Relaxed structures from a DFT study of interstitial H near the interface of amorphous HfO2 on amorphous In3GaZn2O8

They can include metastable forms and reference structures, such as a clean host or a free molecule. Learned potentials proposed many of the starting structures, and made any amorphous part.

A periodic cell (Ga10HHf40In30O160Zn20, charge -1), relaxed in r2SCAN:
261
Lattice="11 0 0 0 11 0 0 0 26.6804" pbc="T T T"
O 4.245 5.585 0.208
In 1.778 9.197 0.222
O 5.11 10.858 0.467
Ga 0.847 4.035 0.732
O 3.528 8.163 0.679
O 10.449 5.295 0.832
In 9.596 1.824 0.942
O 0.602 7.559 0.964
Zn 5.119 1.737 1.093
O 6.986 5.311 1.466
Zn 6.968 7.444 1.507
O 7.415 9.584 1.483
O 8.936 7.324 1.558
In 9.631 9.387 1.799
O 0.723 10.068 1.849
O 0.556 2.56 1.865
O 1.95 4.973 1.987
In 4.819 9.446 2
In 1.807 0.886 2.088
In 3.712 6.389 2.065
O 3.566 2.089 2.349
In 8.908 5.233 2.335
Zn 7.255 0.311 2.398
Ga 0.804 6.413 2.423
O 9.257 0.375 2.475
O 6.418 2.187 2.519
Zn 5.993 4.047 2.511
O 9.121 3.161 2.733
O 5.39 7.545 2.744
O 3.116 10.359 2.959
Zn 3.051 3.7 3.329
O 2.201 7.283 3.28
O 4.607 4.947 3.456
O 10.555 5.856 3.645
O 5.783 10.622 3.564
Zn 4.289 0.844 3.789
In 1.579 9.163 3.798
O 10.311 9.028 3.881
Zn 7.782 2.382 3.97
In 10.982 3.38 3.964
O 0.73 1.242 4.192
O 7.91 5.588 4.218
In 9.994 0.071 4.545
In 5.773 6.539 4.669
In 9.271 7.339 4.699
O 8.032 0.633 4.934
O 1.877 3.796 4.855
O 7.292 8.047 4.869
O 3.556 1.366 5.434
In 6.663 9.889 5.374
O 9.797 3.65 5.648
O 7.059 3.056 5.658
Ga 8.089 4.623 5.842
O 3.892 6.854 5.764
O 1.901 9.106 5.862
In 1.58 1.394 6.183
In 2.619 5.215 6.225
O 6.322 5.442 6.352
O 4.767 9.686 6.402
O 10.77 0.102 6.529
O 9.89 8.007 6.567
Ga 3.433 8.394 6.646
Ga 4.268 0.42 6.853
In 7.653 1.414 6.949
Zn 5.495 3.553 6.851
Zn 0.341 9.211 6.993
O 7.513 10.343 7.236
O 5.587 1.547 7.424
O 8.808 5.362 7.425
O 1.003 5.573 7.44
O 3.806 4.148 7.511
In 10.551 4.022 7.677
O 2.731 0.406 7.839
O 0.863 2.347 7.944
Ga 9.126 7.109 7.934
O 9.076 2.329 8.104
Zn 6.459 6.024 8.148
O 2.999 8.088 8.472
In 10.359 0.603 8.565
O 6.361 4.043 8.791
O 7.529 7.585 8.763
O 0.553 9.759 8.898
Zn 1.387 6.685 8.984
In 7.053 9.716 9.133
O 10.382 7.035 9.283
Zn 5.419 1.313 9.418
Zn 2.124 2.072 9.387
In 2.663 9.988 9.441
In 4.354 4.444 9.542
O 4.917 10.39 9.627
O 7.282 1.141 9.74
In 8.024 3.334 9.772
O 10.035 4.266 9.813
O 5.332 6.39 9.755
O 9.101 10.033 9.757
O 4.007 2.448 9.924
O 2.677 5.632 10.18
Ga 10.537 8.79 10.281
O 10.454 1.239 10.523
In 3.727 7.393 10.597
O 2.308 0.535 10.755
Ga 9.784 5.93 10.794
O 1.283 7.871 10.759
In 6.982 7.076 11.03
O 1.655 3.024 11.199
O 7.989 5.274 11.18
O 6.6 9.106 11.17
In 8.574 0.566 11.27
O 9.152 7.677 11.347
In 10.615 3.07 11.617
O 3.471 9.151 11.619
Ga 5.096 10.132 11.59
O 8.501 2.698 11.791
Zn 0.763 0.393 11.854
In 3.559 1.959 11.965
O 4.037 4.09 12.119
In 2.047 4.873 12.074
O 10.843 9.692 12.083
O 10.868 5.268 12.188
O 5.419 0.898 12.256
O 5.261 6.825 12.468
In 1.392 8.351 12.794
Zn 8.093 4.253 12.912
In 9.139 8.798 13.116
O 8.075 10.694 13.055
O 10.802 1.51 13.161
Ga 4.99 5.167 13.214
O 2.256 6.487 13.464
O 2.6 1.003 13.59
O 5.183 9.859 13.679
O 6.412 4.167 13.766
O 1.217 3.914 13.95
O 10.696 7.575 13.939
Zn 5.813 8.029 13.943
O 7.677 7.687 14.024
Hf 6.353 0.422 14.196
O 9.255 4.658 14.408
Hf 0.079 5.659 14.383
Zn 3.372 10.378 14.357
Zn 9.762 0.727 14.678
Hf 1.167 2.056 14.681
O 2.246 8.784 14.73
O 4.335 5.326 14.979
O 5.215 1.961 15.066
O 8.06 0.458 15.399
Hf 3.115 6.961 15.383
O 0.456 10.946 15.385
Zn 8.313 6.726 15.512
O 10.415 2.43 15.687
Hf 5.829 3.926 15.724
O 4.878 7.985 15.666
O 1.525 5.839 15.966
O 2.457 2.413 16.221
O 5.828 10.784 16.169
O 10.028 6.001 16.267
O 3.1 10.762 16.313
O 7.497 2.839 16.361
Hf 9.267 3.913 16.399
O 6.969 5.473 16.35
Hf 1.353 9.755 16.644
Hf 4.336 1.257 16.817
O 7.635 7.968 17.013
Hf 5.8 8.95 17.175
Hf 7.775 0.953 17.311
O 4.678 3.434 17.317
O 2.509 7.84 17.34
O 10.799 8.322 17.376
O 0.107 4.121 17.615
O 9.47 10.711 17.641
Hf 0.621 6.448 17.695
Hf 1.99 3.341 17.901
O 8.617 4.666 18.204
O 5.928 1.297 18.3
O 9.207 2.082 18.29
Hf 7.067 6.037 18.311
Hf 9.021 8.838 18.301
O 5.3 7.399 18.411
O 4.488 9.894 18.538
O 7.214 10.046 18.508
O 1.274 10.68 18.471
O 3.353 1.919 18.663
O 2.174 5.182 18.757
O 0.875 2.144 19.114
Hf 10.463 0.579 19.223
O 5.971 4.841 19.328
Hf 3.563 8.146 19.311
Hf 5.232 3.023 19.413
Hf 10.025 3.68 19.434
O 10.656 5.873 19.524
O 8.33 7.209 19.462
O 1.438 7.71 19.74
Hf 2.498 0.67 20.046
O 9.986 9.513 19.976
Hf 5.899 10.7 20.033
O 6.802 2.451 20.504
Hf 1.512 5.775 20.645
O 3.604 6.605 20.645
O 4.509 1.037 20.71
O 9.818 1.95 20.733
O 8.684 4.5 20.725
O 2.72 9.698 20.686
O 0.639 0.191 20.989
O 0.485 4.002 21.042
O 5.114 9.058 20.962
O 4.249 3.699 21.101
Hf 9.248 6.349 21.107
Hf 0.68 9.116 21.147
O 7.351 10.688 21.363
O 2.294 1.923 21.682
O 0.045 6.998 21.88
Hf 7.474 3.473 22.003
Hf 0.33 2.141 22.079
O 8.017 7.624 22.077
Hf 4.385 5.495 22.174
O 6.396 5.213 22.346
Hf 4.138 2.139 22.606
O 2.244 5.736 22.567
Hf 3.895 9.12 22.585
Hf 8.191 9.554 22.665
O 1.925 8.63 22.791
O 10.207 9.409 22.777
O 4.126 0.027 23.097
O 8.842 5.359 23.076
O 6.144 2.378 23.247
O 8.828 2.62 23.332
O 4.742 7.301 23.317
O 3.988 4.072 23.578
O 0.605 0.676 23.721
Hf 1.158 6.968 23.698
O 0.431 3.244 23.79
Hf 7.266 6.577 23.771
O 7.252 8.635 24.24
O 8.589 10.934 24.249
O 3.267 1.882 24.558
Hf 9.731 4.169 24.551
Hf 10.473 10.266 24.699
Hf 7.434 1.737 24.756
O 3.809 9.159 24.837
O 6.127 0.139 24.871
O 10.899 5.912 24.864
O 5.776 5.684 24.971
O 2.614 6.453 25.129
Hf 4.134 0.096 25.243
O 0.549 8.51 25.191
Hf 1.188 1.867 25.282
O 8.384 6.243 25.482
O 8.088 3.496 25.589
Hf 4.036 4.022 25.556
Hf 4.56 7.322 25.581
H 2.203 6.239 25.976
Hf 7.255 9.872 26.083
O 10.846 0.544 26.204
O 5.438 2.798 26.177
O 10.633 3.067 26.151
O 2.2 3.527 26.234
O 9.274 9.126 26.207
Zn 6.965 4.869 26.31
O 2.396 0.273 26.446
Hf 10.039 7.097 26.365
O 6.108 8.156 26.513
O 7.914 0.9 26.638

A periodic cell (Ga10HHf40In30O160Zn20, charge -1), relaxed in r2SCAN:
261
Lattice="11 0 0 0 11 0 0 0 26.6804" pbc="T T T"
In 1.783 9.201 0.264
O 5.136 10.764 0.427
Ga 0.806 4.092 0.668
O 3.477 7.987 0.677
O 10.365 5.303 0.759
In 9.589 1.81 0.938
O 4.299 4.567 0.876
Zn 5.122 1.638 1.093
O 0.392 7.735 1.074
H 3.561 4.042 1.237
O 6.968 5.292 1.488
Zn 6.946 7.394 1.485
O 7.423 9.535 1.466
O 8.883 7.286 1.557
O 0.559 2.617 1.833
In 9.657 9.338 1.77
O 1.849 5.118 1.859
In 4.856 9.329 1.927
O 0.75 10.153 1.868
In 1.834 0.953 2.064
In 3.63 6.275 2.23
Zn 7.266 0.296 2.313
In 8.879 5.216 2.341
O 9.262 0.344 2.435
O 3.612 2.066 2.412
O 6.439 2.198 2.424
Zn 5.802 4.036 2.353
Ga 0.739 6.494 2.406
O 9.134 3.153 2.736
O 5.346 7.429 2.739
O 3.157 10.285 2.875
O 2.134 7.3 3.33
O 5.833 10.542 3.488
O 10.548 5.836 3.632
O 4.604 4.857 3.674
Zn 4.303 0.641 3.759
In 1.566 9.215 3.779
Zn 7.726 2.412 3.914
In 0.036 3.453 3.919
O 10.303 9.048 3.869
Zn 3.465 3.268 4.02
O 0.772 1.267 4.16
O 7.939 5.62 4.241
In 10.003 0.123 4.493
In 5.807 6.513 4.69
In 9.272 7.358 4.692
O 8.029 0.659 4.896
O 7.287 8.054 4.87
O 1.871 3.748 5.018
O 3.624 1.55 5.299
In 6.695 9.91 5.343
O 7.085 3.091 5.63
O 9.854 3.678 5.637
Ga 8.143 4.632 5.836
O 3.922 6.928 5.773
O 1.895 9.176 5.837
In 1.557 1.522 6.161
In 2.637 5.31 6.263
O 4.738 9.818 6.274
O 6.362 5.464 6.388
O 10.753 0.185 6.5
O 9.89 8.061 6.552
Ga 3.444 8.492 6.604
Ga 4.295 0.556 6.763
In 7.68 1.45 6.906
Zn 5.542 3.632 6.883
Zn 0.327 9.29 6.96
O 7.491 10.388 7.221
O 5.609 1.627 7.407
O 8.843 5.408 7.41
O 1.006 5.647 7.45
O 3.827 4.211 7.521
O 2.746 0.498 7.713
In 10.567 4.079 7.675
Ga 9.129 7.162 7.921
O 0.858 2.399 7.97
O 9.069 2.38 8.093
Zn 6.466 6.084 8.165
O 3.024 8.183 8.438
In 10.367 0.664 8.556
O 6.371 4.097 8.818
O 7.537 7.641 8.755
O 0.569 9.823 8.87
Zn 1.368 6.739 8.999
In 7.066 9.777 9.131
O 10.369 7.093 9.283
Zn 5.424 1.362 9.402
Zn 2.11 2.178 9.411
In 2.68 10.1 9.355
In 4.368 4.498 9.567
O 4.896 10.446 9.61
O 7.282 1.159 9.734
O 9.12 10.08 9.745
In 8.04 3.373 9.768
O 10.045 4.315 9.813
O 5.333 6.453 9.759
O 4.011 2.495 9.916
O 2.683 5.689 10.172
Ga 10.548 8.844 10.272
O 10.46 1.291 10.518
In 3.713 7.48 10.535
O 2.309 0.595 10.717
O 1.28 7.906 10.742
Ga 9.782 5.981 10.797
In 6.983 7.13 11.041
O 6.586 9.16 11.147
O 1.661 3.077 11.21
O 7.992 5.324 11.179
In 8.585 0.608 11.266
O 9.147 7.729 11.355
In 10.617 3.119 11.627
O 3.46 9.194 11.63
Ga 5.081 10.174 11.584
Zn 0.778 0.436 11.842
O 8.502 2.74 11.782
In 3.57 2.002 11.963
O 4.048 4.139 12.099
In 2.055 4.93 12.07
O 10.864 9.731 12.077
O 10.873 5.315 12.186
O 5.417 0.93 12.253
O 5.295 6.866 12.482
In 1.414 8.387 12.783
Zn 8.093 4.295 12.904
O 8.084 10.729 13.044
In 9.161 8.839 13.129
O 10.804 1.546 13.152
Ga 5.001 5.207 13.21
O 2.271 6.525 13.462
O 2.592 1.03 13.571
O 5.181 9.887 13.676
O 6.412 4.185 13.753
O 1.214 3.949 13.943
O 10.715 7.611 13.939
Zn 5.822 8.064 13.96
O 7.693 7.753 14.059
Hf 6.359 0.437 14.2
O 9.255 4.686 14.4
Hf 0.075 5.691 14.387
Zn 3.371 10.409 14.356
Zn 9.76 0.757 14.666
Hf 1.167 2.091 14.678
O 2.25 8.807 14.737
O 4.339 5.345 14.975
O 5.213 1.972 15.055
O 8.07 0.441 15.399
Hf 3.119 6.977 15.383
O 0.454 10.973 15.375
Zn 8.307 6.752 15.526
O 10.41 2.454 15.674
Hf 5.84 3.937 15.711
O 4.879 8.005 15.676
O 1.517 5.87 15.966
O 2.455 2.45 16.219
O 5.826 10.791 16.169
O 7.502 2.833 16.339
O 10.018 6.011 16.275
O 3.093 10.784 16.312
Hf 9.256 3.93 16.395
O 6.981 5.472 16.355
Hf 1.34 9.764 16.624
Hf 4.338 1.272 16.811
O 7.623 7.955 17.049
Hf 5.797 8.961 17.198
Hf 7.781 0.946 17.309
O 4.707 3.446 17.313
O 2.514 7.854 17.345
O 10.797 8.322 17.372
O 0.088 4.119 17.619
Hf 0.61 6.446 17.712
O 9.474 10.692 17.651
Hf 1.966 3.337 17.918
O 8.595 4.652 18.211
O 5.933 1.301 18.285
O 9.198 2.064 18.297
Hf 7.068 6.045 18.329
Hf 9.029 8.823 18.324
O 5.279 7.402 18.414
O 7.217 10.049 18.511
O 1.286 10.664 18.46
O 3.35 1.92 18.647
O 4.481 9.899 18.569
O 2.153 5.185 18.758
O 0.86 2.115 19.103
Hf 10.46 0.548 19.239
Hf 3.519 8.145 19.273
Hf 5.24 3.033 19.384
Hf 10.003 3.667 19.439
O 5.968 4.866 19.371
O 10.629 5.859 19.527
O 8.324 7.199 19.497
O 1.405 7.703 19.726
Hf 2.497 0.628 20.01
O 10.003 9.477 19.989
Hf 5.936 10.727 20.05
O 6.794 2.443 20.489
O 3.579 6.644 20.641
O 4.504 1.036 20.684
O 9.811 1.922 20.735
O 8.676 4.487 20.744
Hf 1.473 5.772 20.667
O 2.731 9.661 20.715
O 0.648 0.146 20.986
O 4.21 3.707 21.034
O 0.468 3.981 21.029
O 5.186 9.118 21.025
Hf 9.259 6.334 21.154
Hf 0.685 9.049 21.207
O 7.424 10.715 21.344
O 2.276 1.912 21.617
O 0.065 6.957 21.899
Hf 7.458 3.45 22.013
Hf 0.327 2.104 22.062
Hf 4.36 5.479 22.108
O 7.985 7.594 22.117
O 6.344 5.159 22.425
Hf 4.109 2.14 22.528
O 2.265 5.645 22.549
Hf 3.914 9.144 22.58
Hf 8.175 9.553 22.677
O 1.975 8.512 22.815
O 10.187 9.372 22.786
O 4.089 0.065 23.086
O 8.77 5.338 23.09
O 6.116 2.32 23.199
O 8.788 2.586 23.334
O 4.852 7.29 23.305
O 4.011 4.039 23.499
O 0.578 0.645 23.706
Hf 7.166 6.594 23.748
O 0.378 3.22 23.77
Hf 1.36 6.839 23.887
O 7.208 8.623 24.241
O 8.6 10.912 24.242
O 3.147 1.932 24.455
Hf 9.679 4.136 24.526
Hf 7.376 1.689 24.744
Hf 10.473 10.217 24.7
O 6.145 0.036 24.79
O 10.853 5.888 24.837
O 3.829 9.231 24.815
Hf 4.171 0.249 25.218
O 2.777 6.3 25.18
O 0.591 8.475 25.231
Hf 1.132 1.851 25.264
O 5.502 5.574 25.256
O 7.973 3.502 25.542
Hf 3.995 3.888 25.451
O 8.28 6.297 25.463
Hf 4.432 7.417 25.488
O 5.228 2.36 25.945
O 10.564 3.049 26.13
Hf 7.216 9.816 26.073
O 10.835 0.509 26.203
O 2.153 3.493 26.201
O 9.25 9.094 26.172
Zn 7.013 4.949 26.319
Hf 10 7.074 26.334
O 2.423 0.293 26.432
O 6.041 8.107 26.533
O 7.878 0.879 26.63

A periodic cell (Ga10HHf40In30O160Zn20, charge +1), relaxed in r2SCAN:
261
Lattice="11 0 0 0 11 0 0 0 26.6804" pbc="T T T"
O 7.909 0.922 0.006
O 4.256 5.619 0.233
In 1.774 9.214 0.207
O 5.112 10.906 0.496
Ga 0.869 4.055 0.745
O 3.514 8.193 0.702
In 9.612 1.849 0.944
O 10.5 5.346 0.901
O 0.549 7.652 1.015
Zn 5.136 1.78 1.104
O 7.009 5.332 1.479
Zn 6.966 7.456 1.513
O 7.418 9.605 1.502
O 8.926 7.345 1.593
In 9.626 9.413 1.788
O 0.599 2.583 1.906
O 0.717 10.127 1.852
In 1.866 0.909 1.98
O 1.966 5.016 1.979
In 4.836 9.468 1.987
In 3.697 6.436 2.078
Zn 7.242 0.368 2.33
O 3.592 2.112 2.373
In 8.919 5.25 2.359
Ga 0.775 6.426 2.41
O 9.252 0.404 2.482
O 6.454 2.245 2.518
Zn 5.989 4.086 2.5
O 9.156 3.18 2.755
O 5.382 7.575 2.761
O 3.116 10.386 2.929
Zn 3.059 3.74 3.289
O 2.165 7.313 3.275
O 4.62 4.981 3.453
O 5.776 10.681 3.543
O 10.538 5.923 3.666
In 1.542 9.204 3.707
Zn 4.238 0.835 3.83
O 10.282 9.072 3.876
Zn 7.786 2.417 3.985
In 0.016 3.344 3.982
O 0.711 1.23 4.239
O 7.91 5.606 4.24
In 9.954 0.1 4.531
In 5.772 6.565 4.671
In 9.255 7.363 4.679
O 1.88 3.909 4.774
O 7.292 8.089 4.824
O 8.01 0.665 4.94
In 6.64 9.922 5.333
O 3.503 1.334 5.479
O 9.801 3.627 5.625
O 7.058 3.082 5.678
O 3.847 6.894 5.678
O 1.851 9.265 5.758
Ga 8.095 4.636 5.858
In 1.547 1.155 6.227
In 2.614 5.244 6.208
O 4.744 9.696 6.327
O 6.329 5.501 6.364
O 10.673 0.034 6.519
Ga 3.36 8.449 6.533
O 9.893 7.947 6.556
Ga 4.26 0.401 6.899
Zn 5.502 3.58 6.878
In 7.628 1.415 6.971
Zn 0.33 9.162 6.987
O 7.465 10.34 7.207
O 5.566 1.563 7.41
O 8.84 5.311 7.433
O 1.013 5.529 7.449
O 3.826 4.226 7.5
In 10.584 3.972 7.663
O 2.73 0.291 7.886
O 0.861 2.256 7.914
Ga 9.147 7.05 7.941
O 9.084 2.322 8.078
Zn 6.359 6.06 8.175
O 2.848 8.085 8.272
In 10.319 0.575 8.564
O 7.537 7.549 8.746
O 6.335 4.078 8.796
O 0.501 9.758 8.861
Zn 1.467 6.715 8.958
In 7.029 9.669 9.1
O 10.422 7.019 9.279
Zn 5.414 1.307 9.425
Zn 2.131 1.945 9.356
In 2.637 9.802 9.516
In 4.31 4.459 9.557
O 4.971 10.373 9.59
O 7.287 1.195 9.692
In 8.018 3.355 9.749
O 9.057 10.027 9.729
O 10.047 4.242 9.792
O 5.27 6.428 9.817
O 3.986 2.44 9.884
O 2.642 5.645 10.227
Ga 10.515 8.795 10.256
O 10.434 1.203 10.517
O 2.312 0.458 10.736
O 1.345 8.015 10.711
Ga 9.803 5.908 10.776
In 7.005 7.061 11.005
In 3.746 7.211 11.072
In 8.53 0.563 11.247
O 1.653 2.966 11.191
O 8.005 5.259 11.161
O 6.648 9.093 11.174
O 9.169 7.661 11.325
In 10.604 3.036 11.584
O 3.543 9.161 11.605
Ga 5.149 10.13 11.563
Zn 0.763 0.389 11.848
O 8.492 2.691 11.765
In 3.557 1.924 11.932
O 4.053 4.08 12.083
In 2.028 4.798 12.108
O 10.806 9.696 12.074
O 5.434 0.894 12.225
O 10.867 5.244 12.179
O 5.373 6.777 12.529
In 1.346 8.357 12.79
Zn 8.056 4.217 12.897
O 8.072 10.706 13.045
In 9.126 8.799 13.094
O 10.815 1.518 13.154
Ga 4.983 5.114 13.248
O 2.563 6.595 13.215
O 2.606 1.004 13.575
O 5.205 9.864 13.683
O 6.4 4.112 13.788
O 10.706 7.517 13.88
O 1.228 3.942 13.964
O 7.711 7.696 14.049
Zn 5.859 8.052 13.98
Hf 6.357 0.434 14.207
Zn 3.378 10.375 14.338
O 9.196 4.614 14.413
Hf 10.976 5.604 14.377
Zn 9.765 0.738 14.669
Hf 1.175 2.046 14.687
O 2.23 8.783 14.693
O 4.313 5.306 14.99
O 5.194 1.947 15.083
Hf 3.134 6.99 15.339
O 8.067 0.464 15.395
O 0.469 10.962 15.383
Zn 8.282 6.725 15.552
O 10.424 2.446 15.672
O 4.886 7.988 15.672
Hf 5.812 3.911 15.755
O 1.484 5.926 15.853
O 2.452 2.396 16.232
O 5.85 10.787 16.187
O 9.993 5.974 16.262
O 3.11 10.737 16.299
O 7.475 2.825 16.384
Hf 9.245 3.885 16.428
O 6.942 5.467 16.373
Hf 1.354 9.757 16.654
Hf 4.333 1.233 16.837
O 7.629 7.967 17.032
Hf 5.801 8.956 17.196
Hf 7.771 0.938 17.316
O 4.657 3.428 17.341
O 2.508 7.843 17.317
O 10.794 8.312 17.369
O 0.123 4.135 17.605
O 9.469 10.709 17.65
Hf 0.627 6.439 17.656
Hf 2.005 3.336 17.911
O 8.612 4.668 18.224
O 5.93 1.293 18.319
O 9.223 2.096 18.267
Hf 7.051 6.038 18.333
Hf 9.027 8.835 18.313
O 5.293 7.403 18.424
O 4.484 9.907 18.547
O 7.215 10.043 18.525
O 1.276 10.685 18.473
O 3.353 1.906 18.676
O 2.174 5.203 18.731
O 0.878 2.154 19.125
Hf 10.466 0.589 19.222
Hf 3.561 8.155 19.318
Hf 5.231 3.016 19.428
Hf 10.032 3.695 19.436
O 5.968 4.836 19.354
O 10.66 5.891 19.519
O 8.319 7.214 19.478
O 1.447 7.73 19.747
O 9.991 9.515 19.984
Hf 5.904 10.709 20.048
Hf 2.499 0.674 20.064
O 6.803 2.446 20.522
Hf 1.514 5.793 20.632
O 3.604 6.608 20.646
O 4.51 1.046 20.73
O 9.816 1.965 20.731
O 2.719 9.708 20.707
O 8.701 4.509 20.752
O 0.634 0.205 20.996
O 0.495 4.014 21.043
O 5.108 9.066 20.972
O 4.253 3.704 21.119
Hf 9.25 6.366 21.107
Hf 0.679 9.127 21.155
O 7.349 10.698 21.386
O 2.296 1.931 21.7
O 0.046 7.015 21.885
Hf 7.47 3.482 22.008
Hf 0.331 2.159 22.071
O 8.02 7.639 22.098
Hf 4.384 5.505 22.177
O 6.398 5.228 22.364
Hf 4.14 2.151 22.618
O 2.241 5.746 22.567
Hf 3.89 9.135 22.592
Hf 8.184 9.565 22.687
O 1.921 8.641 22.811
O 10.2 9.432 22.797
O 4.137 0.038 23.119
O 8.852 5.384 23.103
O 6.145 2.397 23.278
O 4.73 7.321 23.338
O 8.818 2.641 23.355
O 3.987 4.089 23.593
O 0.613 0.692 23.731
Hf 1.161 6.972 23.694
O 0.423 3.257 23.805
Hf 7.271 6.588 23.779
O 7.25 8.643 24.272
O 8.582 10.948 24.288
O 3.268 1.893 24.581
Hf 9.728 4.192 24.559
Hf 10.478 10.294 24.7
Hf 7.433 1.764 24.775
O 6.127 0.161 24.901
O 10.911 5.929 24.902
O 3.782 9.181 24.872
O 5.778 5.706 24.992
O 2.621 6.463 25.141
O 0.547 8.532 25.207
Hf 4.139 0.115 25.255
Hf 1.19 1.91 25.27
O 8.386 6.259 25.514
O 8.117 3.502 25.636
Hf 4.051 4.058 25.567
Hf 4.556 7.344 25.587
H 2.206 6.219 25.976
Hf 7.261 9.886 26.091
O 10.854 0.587 26.215
O 5.461 2.845 26.201
O 10.654 3.116 26.192
O 9.282 9.152 26.236
O 2.224 3.539 26.259
Zn 6.97 4.879 26.319
Hf 10.037 7.121 26.377
O 2.405 0.3 26.497
O 6.084 8.199 26.553
